Orthorhombic RbCuZnS2 from first principles

RbCuZnS2 was built from RbAgZnS2 (Cmme; itself a constructed crystal) by replacing Ag by Cu.

Method
The geometry is from HSE06 (VASP, 500 eV cutoff) under symmetry constraints. Single-point runs followed with rSCAN (VASP). Values from r2SCAN (VASP) and the machine-learned potential PET-MAD-S 1.6 follow a separate relaxation.

Computing times, on virtual CPUs of a shared Intel Xeon server
Method | k-points | One run
HSE06 (VASP) | 3×3×3 | 5.7 min on 12 CPUs
r2SCAN (VASP) | 5×5×4 | 4.8 min on 4 CPUs
rSCAN (VASP) | 5×5×4 | 11 min on 2 CPUs
r2SCANh (VASP) | 3×3×2 | 2.9 min on 12 CPUs
PET-MAD-S 1.6 | n/a | under 1 s on 1 CPU
One run is the wall time to compute the 10-atom cell from scratch, at fixed geometry with those k-points, plus any analysis of its bands, orbitals and charges, which differs between methods. Semilocal runs correct the energies, forces and stresses of HSE06 (VASP) for a coarse k-mesh, and a single run's time leaves them out.

The formation energy's elemental references include the S8 molecule. The HSE06 k-mesh is coarse, which can put its gap about 0.05 eV off.

Structure
The crystal is orthorhombic (Cmme). Its primitive cell in extended XYZ format, in Å:
10
Lattice="3.0181 -6.7686 0 3.0181 6.7686 0 0 0 5.8754" pbc="T T T"
S 3.018 1.36 4.195
S 3.018 -1.36 1.68
S 3.018 5.408 4.195
S 3.018 -5.408 1.68
Zn 4.527 0 2.938
Zn 1.509 0 2.938
Rb 3.018 3.384 1.429
Rb 3.018 -3.384 4.447
Cu 3.018 0 0
Cu 0 0 0

Properties
Property | Method and value
Band gap (eV) | HSE06 gives 3.32, r2SCAN gives 2.48, rSCAN gives 2.48
Formation energy (eV/atom) | HSE06 gives −0.896, r2SCAN gives −0.926, PET-MAD-S 1.6 gives −0.951
Volume per atom (Å³) | HSE06 gives 24.01, r2SCAN gives 23.19, PET-MAD-S 1.6 gives 23.22
Bulk modulus (GPa) | PET-MAD-S 1.6 gives 26
Harmonic-mean electron mass (m_e) | r2SCAN gives 0.408

Stability
At 0 K, PET-MAD-S 1.6 finds it unstable, with imaginary vibration at the zone centre (down to 31i cm⁻¹).